Relaxed structures from a DFT study of the reaction O-H* + Hf(NMe2)4 → O-Hf(NMe2)3* + HNMe2 (first ligand exchange) on hydroxylated monoclinic ZrO2(-111), with 4.5 bridging OH per nm²

They can include metastable forms and reference structures, such as a clean host or a free molecule. Learned potentials proposed many of the starting structures, and made any amorphous part.

A slab (C8H36HfN4O78Zr36), relaxed in r2SCAN+rVV10 with the first 45 atoms held:
163
Lattice="11.9703 0 0 -4.9808 11.1149 0 0 0 27.5" pbc="T T F"
H 0.136 2.003 6.001
H 6.455 5.707 6.001
H 0.808 9.414 6
H 7.439 2.711 6.131
H 1.79 6.416 6.131
H -3.862 10.115 6.135
O -0.314 2.757 6.399
O 6.005 6.461 6.4
O 0.357 10.167 6.4
O 7.946 3.331 6.665
O 2.297 7.037 6.664
O -3.355 10.739 6.665
O 10.665 0.424 7.316
O 5.014 4.129 7.315
O -0.636 7.834 7.316
O 4.149 0.677 7.63
O 8.146 0.699 7.563
Zr 9.684 2.355 7.648
O -1.501 4.382 7.631
O 2.496 4.404 7.561
Zr 4.033 6.059 7.648
O -3.155 8.109 7.562
O 4.819 8.087 7.63
Zr -1.617 9.764 7.647
Zr 3.741 2.632 8.046
Zr -1.91 6.337 8.046
Zr 4.411 10.042 8.046
Zr 6.226 0.108 8.101
Zr 0.575 3.813 8.1
Zr 6.894 7.518 8.101
O 1.751 2.014 8.175
O 8.07 5.719 8.178
O 2.42 9.424 8.178
Zr 0.501 0.4 8.405
Zr 6.821 4.106 8.405
Zr 1.17 7.811 8.405
O 5.89 2.14 8.743
O 0.24 5.845 8.743
O 6.559 9.55 8.743
O -0.659 2.231 9.026
O 5.661 5.936 9.027
O 0.01 9.641 9.027
O 8.57 3.07 9.241
O 2.919 6.775 9.241
O -2.731 10.48 9.241
O 3.79 3.002 9.989
O -1.849 6.722 9.999
O 4.47 10.432 9.971
O 6.669 0.197 10.307
O 1.035 3.898 10.336
O 7.364 7.598 10.318
O 0.248 0.314 10.544
O 6.566 4.027 10.544
O 0.91 7.725 10.549
Zr 5.558 2.035 10.839
Zr 6.237 9.432 10.831
Zr -0.108 5.755 10.893
O -1.407 4.17 11.009
O 4.918 7.874 11.004
O 4.247 0.462 11.059
Zr -0.279 2.338 11.164
Zr 6.046 6.05 11.162
Zr 2.973 7.258 11.248
Zr 0.389 9.747 11.184
Zr 8.621 3.561 11.257
Zr -2.675 10.952 11.273
O 9.743 1.731 11.41
O 4.089 5.43 11.401
O -1.556 9.14 11.432
Zr 8.419 0.17 11.548
Zr 2.772 3.869 11.585
Zr -2.833 7.548 11.615
O 2.454 9.292 11.848
O 1.789 1.849 11.902
O 8.111 5.588 11.896
O 7.291 1.995 12.093
O 1.659 5.709 12.128
O -3.997 9.395 12.094
O 4.543 2.898 12.433
O 5.182 10.3 12.389
O -1.089 6.6 12.502
O -0.225 2.85 13.183
O 6.094 6.515 13.181
O 0.426 10.165 13.232
O 8.978 3.626 13.379
O 3.339 7.369 13.384
O -2.317 11.017 13.514
O 8.092 0.057 13.652
O 2.429 3.751 13.685
O -3.139 7.507 13.741
Zr 1.515 1.771 14.022
Zr 7.824 5.482 14.02
Zr 2.21 9.172 13.98
O 0.213 0.201 14.188
Zr 7.785 2.091 14.31
O 6.587 3.881 14.267
Zr 2.112 5.794 14.314
O 0.925 7.589 14.329
Zr -3.621 9.49 14.279
Zr 5.217 10.679 14.317
Zr 4.589 3.275 14.365
Zr -1.063 6.987 14.586
O 6.426 8.898 14.655
O 9.824 1.523 14.795
Zr -1.348 3.539 14.763
O 4.183 5.213 14.76
Zr 4.982 7.258 14.781
O 5.842 1.504 14.857
O 0.198 5.186 14.881
Zr -0.571 11.045 14.887
O -2.337 5.416 15.029
O 3.318 1.765 15.087
O 3.982 9.191 15.121
O -1.59 9.02 15.224
O 6.756 6.332 15.729
O 1.229 10.004 15.684
O 0.381 2.542 15.765
O 8.622 3.131 16.033
O 3.112 6.856 16.02
H 0.889 3.183 16.274
H 7.288 6.909 16.325
O -3.446 10.26 16.295
H 1.758 10.542 16.277
H 8.141 3.872 16.417
H 2.714 7.647 16.399
H -4.157 10.803 16.647
H 0.722 8.24 16.947
H 6.457 9.353 16.918
N -1.047 7.073 17.018
H 0.987 6.495 17.051
H 2.332 1.152 17.192
N -0.947 10.978 17.234
H -0.797 4.999 17.313
C 0.351 7.316 17.398
Hf -2.128 8.981 17.407
H -2.467 5.572 17.465
H 3.813 1.918 17.743
C -1.432 5.825 17.673
H 5.802 7.919 17.692
H 5.919 0.68 17.812
C 3.236 0.983 17.766
N 7.912 8.097 17.81
C 6.586 8.693 17.77
H 0.805 10.033 18.019
C 0.256 10.972 18.081
H 0.474 7.36 18.486
H 7.316 6.198 18.57
H 6.357 9.247 18.696
H 2.969 0.796 18.815
H -1.284 5.882 18.761
C 7.863 7.099 18.885
H -0.017 11.112 19.131
H 8.857 6.807 19.211
N -1.758 9.104 19.449
H -3.699 9.959 19.541
H 7.338 7.499 19.762
H 0.24 8.562 19.872
C -2.855 9.706 20.191
C -0.684 8.837 20.377
H -2.54 10.636 20.69
H -3.235 9.034 20.976
H -0.459 9.718 20.999
H -0.943 8.021 21.072

A slab (C8H36HfN4O78Zr36), relaxed in r2SCAN+rVV10 with the first 45 atoms held:
163
Lattice="11.9703 0 0 -4.9808 11.1149 0 0 0 27.5" pbc="T T F"
H 0.136 2.003 6.001
H 6.455 5.707 6.001
H 0.808 9.414 6
H 7.439 2.711 6.131
H 1.79 6.416 6.131
H -3.862 10.115 6.135
O -0.314 2.757 6.399
O 6.005 6.461 6.4
O 0.357 10.167 6.4
O 7.946 3.331 6.665
O 2.297 7.037 6.664
O -3.355 10.739 6.665
O 10.665 0.424 7.316
O 5.014 4.129 7.315
O -0.636 7.834 7.316
O 4.149 0.677 7.63
O 8.146 0.699 7.563
Zr 9.684 2.355 7.648
O -1.501 4.382 7.631
O 2.496 4.404 7.561
Zr 4.033 6.059 7.648
O -3.155 8.109 7.562
O 4.819 8.087 7.63
Zr -1.617 9.764 7.647
Zr 3.741 2.632 8.046
Zr -1.91 6.337 8.046
Zr 4.411 10.042 8.046
Zr 6.226 0.108 8.101
Zr 0.575 3.813 8.1
Zr 6.894 7.518 8.101
O 1.751 2.014 8.175
O 8.07 5.719 8.178
O 2.42 9.424 8.178
Zr 0.501 0.4 8.405
Zr 6.821 4.106 8.405
Zr 1.17 7.811 8.405
O 5.89 2.14 8.743
O 0.24 5.845 8.743
O 6.559 9.55 8.743
O -0.659 2.231 9.026
O 5.661 5.936 9.027
O 0.01 9.641 9.027
O 8.57 3.07 9.241
O 2.919 6.775 9.241
O -2.731 10.48 9.241
O 3.783 2.998 10.005
O -1.84 6.716 9.989
O 4.47 10.452 9.975
O 6.666 0.212 10.31
O 1.047 3.886 10.334
O 7.352 7.585 10.3
O 0.253 0.324 10.535
O 6.565 4.021 10.544
O 0.914 7.719 10.552
Zr 6.222 9.444 10.845
Zr 5.528 2.047 10.885
Zr -0.078 5.728 10.856
O -1.402 4.176 11.026
O 4.919 7.891 11.024
O 4.236 0.451 11.058
Zr -0.261 2.332 11.122
Zr 6.045 6.033 11.158
Zr 2.973 7.263 11.244
Zr 0.404 9.753 11.159
Zr 8.614 3.562 11.267
Zr -2.679 10.931 11.285
O 9.742 1.767 11.415
O 4.083 5.432 11.392
O -1.541 9.12 11.447
Zr 8.421 0.196 11.553
Zr 2.823 3.839 11.65
Zr -2.876 7.554 11.566
O 2.479 9.319 11.83
O 1.792 1.831 11.93
O 8.113 5.572 11.895
O 7.285 2.003 12.116
O 1.664 5.682 12.125
O -4.009 9.382 12.056
O 5.237 10.439 12.406
O 4.554 2.891 12.507
O -1.109 6.567 12.464
O -0.203 2.831 13.146
O 6.078 6.461 13.154
O 0.497 10.254 13.183
O 3.33 7.403 13.354
O 8.932 3.648 13.462
O -2.405 10.961 13.507
O 8.141 0.111 13.682
O -3.173 7.454 13.668
O 2.421 3.74 13.775
Zr 7.792 5.501 14.049
Zr 2.223 9.193 13.988
Zr 1.538 1.728 14.054
O 0.896 7.606 14.177
Zr 2.107 5.834 14.291
Zr 7.734 2.076 14.355
O 6.571 3.871 14.37
Zr -1.081 7.009 14.401
O 6.317 8.904 14.369
Zr -3.652 9.398 14.361
Zr 5.237 10.724 14.362
O 0.247 0.185 14.53
Zr 4.549 3.323 14.59
Zr -1.235 3.612 14.64
O 4.158 5.309 14.713
Zr 4.964 7.309 14.721
Zr -0.606 10.897 14.8
O 0.182 5.252 14.856
O 5.801 1.442 15.036
O 9.745 1.736 14.994
O -1.529 8.993 14.992
O 3.3 1.653 15.074
O -2.333 5.43 15.119
O 3.997 9.233 15.1
O 1.239 9.929 15.649
O 0.393 2.664 15.744
O 6.758 6.525 15.662
O 2.965 6.936 15.982
H 7.272 7.28 16.056
H 0.883 3.384 16.157
O -3.927 8.801 16.318
H 2.52 7.691 16.383
O 7.62 2.351 16.54
H 1.696 10.252 16.481
H 9.012 0.368 16.712
H 2.67 3.125 16.825
H -3.132 8.712 16.849
N 4.768 3.428 16.906
H 8.464 2.241 16.987
H 3.176 4.809 17.101
H -2.895 10.912 17.124
H 6.635 4.41 17.176
N -0.756 11.023 17.163
H 2.725 1.417 17.345
C 3.398 3.759 17.332
H 5.231 5.466 17.256
Hf 5.865 1.451 17.36
C 5.606 4.474 17.519
H -1.396 9.03 17.489
C 2.891 0.379 17.594
H 0.342 9.241 17.583
H 4.158 9.989 17.643
C 3.785 11.022 17.667
C -0.604 9.714 17.82
N 2.359 11.079 17.938
H 9.346 0.433 18.447
H 3.252 3.633 18.41
H 5.589 4.386 18.614
H 2.773 0.25 18.676
H -0.693 9.814 18.907
H 2.28 9.23 18.997
C 2.154 10.31 19.165
N 5.675 1.916 19.353
H 7.779 1.967 19.525
H 1.167 10.484 19.585
H 3.594 1.978 19.657
H 2.892 10.598 19.927
C 6.883 2.198 20.107
C 4.524 2.204 20.177
H 6.937 3.259 20.395
H 4.488 3.26 20.492
H 6.928 1.608 21.035
H 4.544 1.601 21.098

A slab (C8H36HfN4O78Zr36), relaxed in r2SCAN+rVV10 with the first 45 atoms held:
163
Lattice="11.9703 0 0 -4.9808 11.1149 0 0 0 27.5" pbc="T T F"
H 0.136 2.003 6.001
H 6.455 5.707 6.001
H 0.808 9.414 6
H 7.439 2.711 6.131
H 1.79 6.416 6.131
H -3.862 10.115 6.135
O -0.314 2.757 6.399
O 6.005 6.461 6.4
O 0.357 10.167 6.4
O 7.946 3.331 6.665
O 2.297 7.037 6.664
O -3.355 10.739 6.665
O 10.665 0.424 7.316
O 5.014 4.129 7.315
O -0.636 7.834 7.316
O 4.149 0.677 7.63
O 8.146 0.699 7.563
Zr 9.684 2.355 7.648
O -1.501 4.382 7.631
O 2.496 4.404 7.561
Zr 4.033 6.059 7.648
O -3.155 8.109 7.562
O 4.819 8.087 7.63
Zr -1.617 9.764 7.647
Zr 3.741 2.632 8.046
Zr -1.91 6.337 8.046
Zr 4.411 10.042 8.046
Zr 6.226 0.108 8.101
Zr 0.575 3.813 8.1
Zr 6.894 7.518 8.101
O 1.751 2.014 8.175
O 8.07 5.719 8.178
O 2.42 9.424 8.178
Zr 0.501 0.4 8.405
Zr 6.821 4.106 8.405
Zr 1.17 7.811 8.405
O 5.89 2.14 8.743
O 0.24 5.845 8.743
O 6.559 9.55 8.743
O -0.659 2.231 9.026
O 5.661 5.936 9.027
O 0.01 9.641 9.027
O 8.57 3.07 9.241
O 2.919 6.775 9.241
O -2.731 10.48 9.241
O 3.784 3.001 10.004
O -1.842 6.718 9.99
O 4.472 10.452 9.974
O 6.666 0.212 10.308
O 1.046 3.888 10.333
O 7.354 7.585 10.301
O 0.253 0.323 10.536
O 6.566 4.022 10.544
O 0.912 7.719 10.552
Zr 6.225 9.441 10.843
Zr 5.527 2.048 10.885
Zr -0.079 5.729 10.857
O -1.403 4.175 11.026
O 4.92 7.889 11.022
O 4.234 0.452 11.054
Zr -0.259 2.334 11.123
Zr 6.044 6.033 11.159
Zr 2.972 7.263 11.243
Zr 0.403 9.753 11.159
Zr 8.615 3.559 11.265
Zr -2.681 10.933 11.285
O 9.745 1.762 11.419
O 4.086 5.433 11.395
O -1.544 9.122 11.45
Zr 8.419 0.194 11.55
Zr 2.823 3.84 11.65
Zr -2.875 7.556 11.572
O 2.481 9.317 11.825
O 1.791 1.835 11.928
O 8.114 5.57 11.895
O 7.285 2.003 12.113
O 1.665 5.683 12.124
O -4.013 9.383 12.062
O 5.235 10.422 12.406
O 4.555 2.892 12.508
O -1.113 6.566 12.466
O -0.2 2.838 13.146
O 6.086 6.47 13.157
O 0.505 10.263 13.174
O 3.336 7.404 13.352
O 8.935 3.643 13.46
O -2.404 10.976 13.505
O 8.143 0.114 13.677
O -3.183 7.451 13.68
O 2.427 3.744 13.776
Zr 7.804 5.49 14.04
Zr 2.219 9.196 13.986
Zr 1.54 1.733 14.056
O 0.902 7.602 14.17
Zr 2.11 5.834 14.293
Zr 7.734 2.072 14.356
O 6.575 3.873 14.373
Zr -1.078 7.008 14.405
O 6.324 8.911 14.432
Zr -3.627 9.405 14.367
Zr 5.236 10.731 14.354
O 0.245 0.191 14.515
Zr 4.55 3.324 14.594
Zr -1.231 3.61 14.643
O 4.167 5.313 14.721
Zr 4.963 7.315 14.713
Zr -0.606 10.903 14.797
O 0.188 5.249 14.862
O -1.51 8.988 14.932
O 5.798 1.446 15.029
O 9.747 1.732 14.997
O 3.297 1.658 15.082
O -2.331 5.421 15.118
O 3.994 9.237 15.096
O 1.239 9.934 15.638
O 0.389 2.659 15.748
O 6.781 6.52 15.674
O 2.969 6.942 15.982
H 7.345 7.211 16.071
H 0.88 3.371 16.174
H 2.519 7.696 16.381
O -3.769 9.017 16.374
O 7.618 2.318 16.54
H 1.687 10.245 16.486
H 9.026 0.352 16.744
H 2.672 3.17 16.812
H 7.376 9.238 16.815
N 4.775 3.427 16.91
H 8.463 2.225 16.989
H 3.212 4.842 17.096
N -0.748 11.007 17.149
H 6.658 4.38 17.175
H -2.878 11.017 17.221
C 3.409 3.787 17.326
H 5.27 5.458 17.253
Hf 5.856 1.43 17.361
H 2.842 1.491 17.413
H -1.561 9.08 17.438
C 5.631 4.461 17.519
H 0.211 9.121 17.455
H 4.145 9.954 17.649
C 2.954 0.442 17.651
C 3.773 10.988 17.684
C -0.685 9.655 17.752
N 2.341 11.037 17.916
H 3.25 3.661 18.403
H 9.313 0.383 18.49
H 5.616 4.378 18.614
H 2.893 0.316 18.739
H -0.709 9.728 18.845
H 2.222 9.165 18.932
C 2.097 10.242 19.119
N 5.708 1.913 19.354
H 7.815 1.877 19.504
H 1.097 10.41 19.511
H 3.636 2.076 19.691
H 2.81 10.513 19.91
C 6.936 2.151 20.092
C 4.584 2.27 20.189
H 7.036 3.212 20.368
H 4.602 3.333 20.483
H 6.965 1.57 21.026
H 4.593 1.686 21.122

A slab (C8H36HfN4O78Zr36), relaxed in r2SCAN+rVV10 with the first 45 atoms held:
163
Lattice="11.9703 0 0 -4.9808 11.1149 0 0 0 27.5" pbc="T T F"
H 0.136 2.003 6.001
H 6.455 5.707 6.001
H 0.808 9.414 6
H 7.439 2.71 6.131
H 1.79 6.416 6.131
H -3.862 10.115 6.135
O -0.314 2.757 6.399
O 6.005 6.461 6.4
O 0.357 10.167 6.4
O 7.946 3.331 6.665
O 2.297 7.037 6.664
O -3.355 10.739 6.665
O 10.665 0.424 7.316
O 5.014 4.129 7.315
O -0.636 7.834 7.316
O 4.15 0.677 7.63
O 8.146 0.699 7.563
Zr 9.684 2.355 7.648
O -1.501 4.382 7.631
O 2.496 4.404 7.561
Zr 4.033 6.059 7.648
O -3.154 8.109 7.562
O 4.819 8.087 7.63
Zr -1.617 9.764 7.648
Zr 3.741 2.632 8.046
Zr -1.91 6.337 8.046
Zr 4.411 10.042 8.046
Zr 6.226 0.108 8.101
Zr 0.575 3.813 8.1
Zr 6.894 7.518 8.101
O 1.75 2.014 8.175
O 8.07 5.719 8.178
O 2.42 9.424 8.178
Zr 0.501 0.4 8.405
Zr 6.821 4.106 8.405
Zr 1.17 7.811 8.405
O 5.89 2.14 8.743
O 0.24 5.845 8.743
O 6.559 9.55 8.743
O -0.659 2.231 9.026
O 5.661 5.936 9.027
O 0.01 9.641 9.027
O 8.57 3.07 9.241
O 2.919 6.775 9.241
O -2.731 10.48 9.24
O 3.791 3.003 9.988
O -1.849 6.722 9.999
O 4.47 10.433 9.97
O 6.668 0.197 10.308
O 1.035 3.898 10.335
O 7.364 7.598 10.319
O 0.247 0.313 10.546
O 6.566 4.028 10.544
O 0.909 7.725 10.549
Zr 5.558 2.035 10.838
Zr 6.237 9.432 10.83
Zr -0.108 5.754 10.892
O -1.408 4.169 11.008
O 4.917 7.874 11.002
O 4.247 0.462 11.057
Zr -0.279 2.338 11.163
Zr 6.046 6.05 11.161
Zr 2.972 7.259 11.247
Zr 0.388 9.748 11.182
Zr 8.621 3.562 11.259
Zr -2.676 10.952 11.273
O 9.743 1.731 11.411
O 4.089 5.43 11.401
O -1.556 9.139 11.431
Zr 8.419 0.171 11.547
Zr 2.773 3.87 11.584
Zr -2.833 7.546 11.616
O 2.45 9.294 11.849
O 1.79 1.85 11.899
O 8.111 5.588 11.899
O 7.291 1.996 12.094
O 1.66 5.708 12.128
O -3.997 9.394 12.094
O 4.544 2.899 12.432
O 5.178 10.295 12.389
O -1.09 6.596 12.502
O -0.224 2.853 13.182
O 6.095 6.519 13.179
O 0.421 10.171 13.237
O 8.978 3.625 13.381
O 3.339 7.37 13.383
O -2.315 11.014 13.507
O 8.093 0.059 13.652
O 2.43 3.749 13.685
O -3.136 7.509 13.743
Zr 1.518 1.769 14.016
Zr 7.822 5.487 14.024
Zr 2.211 9.174 13.979
O 0.209 0.204 14.169
Zr 7.784 2.092 14.313
O 6.587 3.883 14.268
Zr 2.113 5.795 14.313
O 0.926 7.591 14.323
Zr -3.626 9.495 14.275
Zr 5.215 10.681 14.316
Zr 4.59 3.275 14.363
Zr -1.06 6.983 14.587
O 6.427 8.904 14.658
O 9.825 1.523 14.799
Zr -1.347 3.537 14.761
O 4.184 5.214 14.757
Zr 4.983 7.26 14.78
O 5.841 1.508 14.863
O 0.2 5.184 14.88
Zr -0.569 11.041 14.888
O -2.336 5.415 15.032
O 3.321 1.758 15.08
O 3.98 9.192 15.119
O -1.591 9.018 15.23
O 6.752 6.343 15.726
O 1.232 10.016 15.679
O 0.385 2.533 15.765
O 8.621 3.13 16.037
O 3.114 6.854 16.02
H 0.894 3.178 16.269
H 7.279 6.944 16.313
O -3.419 10.327 16.268
H 1.75 10.534 16.299
H 8.138 3.872 16.418
H 2.716 7.643 16.402
H -4.103 10.919 16.589
H 0.723 8.25 16.819
H 6.482 9.497 16.939
N -1.03 7.08 17.004
H 1.008 6.531 17.128
H 2.399 1.218 17.251
H -0.705 5.023 17.326
N -0.943 10.969 17.291
H -2.396 5.532 17.446
C 0.362 7.381 17.373
Hf -2.141 8.986 17.383
H 3.956 1.96 17.588
H 5.756 8.048 17.619
C -1.375 5.828 17.67
N 7.875 8.111 17.731
C 6.581 8.774 17.742
C 3.343 1.065 17.764
H 5.944 0.594 17.903
H 0.778 9.943 18.03
C 0.259 10.892 18.136
H 0.483 7.571 18.445
H 7.128 6.275 18.504
H 6.39 9.274 18.706
H 3.162 1.014 18.843
H -1.251 5.894 18.759
C 7.801 7.097 18.79
H 8.774 6.681 19.024
H -3.299 10.348 19.125
H -0.008 10.991 19.194
N -1.758 8.911 19.403
H 7.399 7.529 19.717
C -2.716 9.864 19.928
H -0.361 7.522 20.128
C -1.043 8.292 20.484
H -2.236 10.682 20.487
H -3.451 9.388 20.595
H -0.451 9.021 21.062
H -1.733 7.812 21.197

A slab (C6H29HfN3O78Zr36), relaxed in r2SCAN+rVV10 with the first 45 atoms held:
153
Lattice="11.9703 0 0 -4.9808 11.1149 0 0 0 27.5" pbc="T T F"
H 0.136 2.003 6.001
H 6.455 5.707 6.001
H 0.808 9.414 6
H 7.439 2.711 6.131
H 1.79 6.416 6.131
H -3.862 10.115 6.135
O -0.314 2.757 6.399
O 6.005 6.461 6.4
O 0.357 10.167 6.4
O 7.946 3.331 6.665
O 2.297 7.037 6.664
O -3.355 10.739 6.665
O 10.665 0.424 7.316
O 5.014 4.129 7.315
O -0.636 7.834 7.316
O 4.149 0.677 7.63
O 8.146 0.699 7.563
Zr 9.684 2.355 7.648
O -1.501 4.382 7.631
O 2.496 4.404 7.561
Zr 4.033 6.059 7.648
O -3.155 8.109 7.562
O 4.819 8.087 7.63
Zr -1.617 9.764 7.647
Zr 3.741 2.632 8.046
Zr -1.91 6.337 8.046
Zr 4.411 10.042 8.046
Zr 6.226 0.108 8.101
Zr 0.575 3.813 8.1
Zr 6.894 7.518 8.101
O 1.751 2.014 8.175
O 8.07 5.719 8.178
O 2.42 9.424 8.178
Zr 0.501 0.4 8.405
Zr 6.821 4.106 8.405
Zr 1.17 7.811 8.405
O 5.89 2.14 8.743
O 0.24 5.845 8.743
O 6.559 9.55 8.743
O -0.659 2.231 9.026
O 5.661 5.936 9.027
O 0.01 9.641 9.027
O 8.57 3.07 9.241
O 2.919 6.775 9.241
O -2.731 10.48 9.241
O 3.786 2.989 9.993
O -1.85 6.722 9.997
O 4.462 10.418 9.977
O 6.67 0.198 10.307
O 1.036 3.89 10.339
O 7.359 7.593 10.316
O 0.25 0.315 10.542
O 6.565 4.023 10.544
O 0.913 7.726 10.546
Zr 5.556 2.029 10.839
Zr 6.236 9.434 10.84
Zr -0.107 5.751 10.885
O -1.401 4.169 11.027
O 4.921 7.878 11.038
O 4.244 0.461 11.074
Zr -0.28 2.331 11.163
Zr 6.046 6.043 11.161
Zr 2.971 7.255 11.246
Zr 0.397 9.746 11.168
Zr 8.621 3.561 11.253
Zr -2.683 10.938 11.286
O 9.732 1.741 11.385
O 4.077 5.425 11.388
O -1.547 9.138 11.438
Zr 8.426 0.174 11.561
Zr 2.771 3.861 11.592
Zr -2.841 7.556 11.611
O 1.783 1.831 11.925
O 8.116 5.588 11.893
O 2.46 9.288 11.857
O 7.29 1.994 12.104
O 1.655 5.706 12.127
O -4.002 9.389 12.086
O 4.556 2.909 12.438
O 5.225 10.385 12.396
O -1.083 6.601 12.49
O -0.243 2.771 13.198
O 6.067 6.428 13.177
O 0.455 10.201 13.205
O 8.963 3.627 13.378
O 3.328 7.368 13.384
O -2.377 10.997 13.545
O 8.09 0.046 13.665
O 2.417 3.742 13.687
O -3.141 7.48 13.731
Zr 1.492 1.75 14.05
Zr 7.818 5.479 14.014
Zr 2.204 9.176 13.995
Zr 7.795 2.09 14.312
O 6.595 3.884 14.349
Zr 2.106 5.785 14.311
O 0.929 7.592 14.332
Zr 5.218 10.656 14.35
Zr 4.593 3.277 14.369
O 6.328 8.827 14.444
Zr -3.672 9.414 14.372
O 0.255 0.142 14.507
Zr -1.045 6.963 14.549
O 9.822 1.52 14.775
Zr -1.361 3.527 14.778
O 4.168 5.204 14.772
Zr 4.952 7.248 14.761
Zr -0.566 11.054 14.805
O 5.852 1.501 14.852
O 0.191 5.184 14.855
O -2.337 5.408 15.029
O 3.322 1.767 15.072
O -1.466 9.068 15.098
O 3.957 9.198 15.153
O 6.752 6.408 15.737
O 1.192 10.01 15.723
O 0.381 2.611 15.774
O 8.671 3.121 16.044
O 3.07 6.844 16.018
H 7.251 7.15 16.125
H 0.879 3.3 16.228
H 1.747 10.618 16.221
H 8.204 3.874 16.424
H 2.665 7.634 16.392
O -3.761 8.966 16.396
H 1.799 0.537 16.964
N -1.051 7.056 16.972
H 0.709 8.227 17.043
Hf -2.035 8.967 17.198
N -1.164 10.967 17.168
H 0.973 6.503 17.324
H 9.295 5.795 17.443
H 2.941 1.774 17.473
H -1.097 4.997 17.485
C 0.283 7.333 17.517
C 2.686 0.714 17.578
C -1.629 5.936 17.71
H 5.424 1.111 17.783
H 0.715 10.491 18.039
C 4.941 0.163 18.061
H 2.416 0.517 18.624
H 0.253 7.48 18.607
H -1.562 6.105 18.792
H 7.488 8.457 18.869
H 4.595 0.263 19.096
N -2.438 8.817 19.218
C -3.776 8.518 19.7
H -0.507 9.149 19.995
H 8.165 7.56 20.243
C -1.52 8.916 20.332
H -4.138 9.292 20.394
H -1.471 7.978 20.909
H -1.821 9.706 21.037

A slab (C6H29HfN3O78Zr36), relaxed in r2SCAN+rVV10 with the first 45 atoms held:
153
Lattice="11.9703 0 0 -4.9808 11.1149 0 0 0 27.5" pbc="T T F"
H 0.136 2.003 6.001
H 6.455 5.707 6.001
H 0.808 9.414 6
H 7.439 2.71 6.131
H 1.79 6.416 6.131
H -3.862 10.115 6.135
O -0.314 2.757 6.399
O 6.005 6.461 6.4
O 0.357 10.167 6.4
O 7.946 3.331 6.665
O 2.297 7.037 6.664
O -3.355 10.739 6.665
O 10.665 0.424 7.316
O 5.014 4.129 7.315
O -0.636 7.834 7.316
O 4.15 0.677 7.63
O 8.146 0.699 7.563
Zr 9.684 2.355 7.648
O -1.501 4.382 7.631
O 2.496 4.404 7.561
Zr 4.033 6.059 7.648
O -3.154 8.109 7.562
O 4.819 8.087 7.63
Zr -1.617 9.764 7.648
Zr 3.741 2.632 8.046
Zr -1.91 6.337 8.046
Zr 4.411 10.042 8.046
Zr 6.226 0.108 8.101
Zr 0.575 3.813 8.1
Zr 6.894 7.518 8.101
O 1.75 2.014 8.175
O 8.07 5.719 8.178
O 2.42 9.424 8.178
Zr 0.501 0.4 8.405
Zr 6.821 4.106 8.405
Zr 1.17 7.811 8.405
O 5.89 2.14 8.743
O 0.24 5.845 8.743
O 6.559 9.55 8.743
O -0.659 2.231 9.026
O 5.661 5.936 9.027
O 0.01 9.641 9.027
O 8.57 3.07 9.241
O 2.919 6.775 9.241
O -2.731 10.48 9.24
O 3.792 3.009 9.977
O -1.864 6.694 9.993
O 4.471 10.427 9.997
O 6.689 0.183 10.316
O 1.02 3.902 10.306
O 7.356 7.595 10.339
O 0.243 0.316 10.546
O 6.57 4.02 10.542
O 0.914 7.728 10.544
Zr 5.566 2.024 10.84
Zr -0.094 5.734 10.839
Zr 6.213 9.456 10.885
O 4.251 0.468 11.037
O 4.919 7.874 11.027
O -1.406 4.165 11.074
Zr -0.272 2.336 11.168
Zr 6.04 6.036 11.164
Zr 0.395 9.748 11.16
Zr -2.679 10.96 11.246
Zr 8.617 3.528 11.286
Zr 2.97 7.265 11.253
O 9.753 1.728 11.437
O 4.082 5.446 11.385
O -1.573 9.13 11.388
Zr 8.459 0.146 11.611
Zr 2.776 3.878 11.561
Zr -2.879 7.565 11.592
O 1.791 1.879 11.856
O 8.103 5.536 11.925
O 2.466 9.293 11.892
O 7.299 1.979 12.087
O 1.639 5.699 12.103
O -3.995 9.412 12.126
O 4.556 2.974 12.397
O -1.094 6.614 12.437
O 5.237 10.306 12.49
O -0.214 2.79 13.206
O 6.077 6.476 13.198
O 0.417 10.135 13.176
O 3.313 7.332 13.378
O -2.321 11.074 13.383
O 8.924 3.586 13.547
O 8.159 0.07 13.73
O 2.44 3.751 13.665
O -3.233 7.447 13.686
Zr 1.535 1.767 13.994
Zr 7.812 5.455 14.05
Zr 2.168 9.184 14.013
O 0.26 0.182 14.331
Zr 2.144 5.795 14.312
O 0.945 7.588 14.347
Zr -3.544 9.49 14.31
O 5.659 1.418 14.445
Zr 7.629 2.004 14.373
Zr 4.549 3.247 14.35
Zr -1.057 6.982 14.368
O 6.575 3.847 14.506
Zr 5.276 10.668 14.548
Zr -1.235 3.645 14.805
O 4.171 5.225 14.776
Zr 4.959 7.233 14.778
O -1.482 8.91 14.771
Zr -0.698 10.953 14.76
O 0.201 5.206 14.851
O 6.512 8.889 14.855
O 3.983 9.113 15.028
O 9.835 1.656 15.098
O -2.329 5.473 15.072
O 3.287 1.788 15.153
O 0.522 2.598 15.724
O 1.102 10.112 15.736
O 6.701 6.316 15.774
O 3.02 6.826 16.044
O -2.578 10.549 16.017
H 1.601 10.853 16.127
H 1.076 3.206 16.222
H 7.199 7.003 16.232
H 1.998 0.223 16.392
O 7.541 1.56 16.399
H 2.553 7.58 16.424
H 8.122 4.251 16.955
N 5.272 10.759 16.974
H 0.053 0.798 17.054
Hf 9.267 1.555 17.198
N 10.136 3.558 17.165
H 7.29 10.184 17.317
H 3.638 9.506 17.437
H 9.265 5.479 17.483
H 5.212 8.699 17.485
C 6.609 11.019 17.519
C 9.006 4.419 17.575
C 4.684 9.641 17.708
H -0.231 4.811 17.801
H 0.042 3.074 18.037
C -0.714 3.859 18.066
H 11.562 0.04 18.61
H 8.729 4.214 18.618
H 4.747 9.809 18.791
H 6.817 1.119 18.884
H -1.065 3.946 19.101
N 8.874 1.415 19.221
C 7.529 1.162 19.711
H 10.816 1.699 19.987
H 7.471 0.21 20.261
C 9.8 1.49 20.329
H 7.197 1.953 20.401
H 9.829 0.551 20.905
H 9.521 2.287 21.037
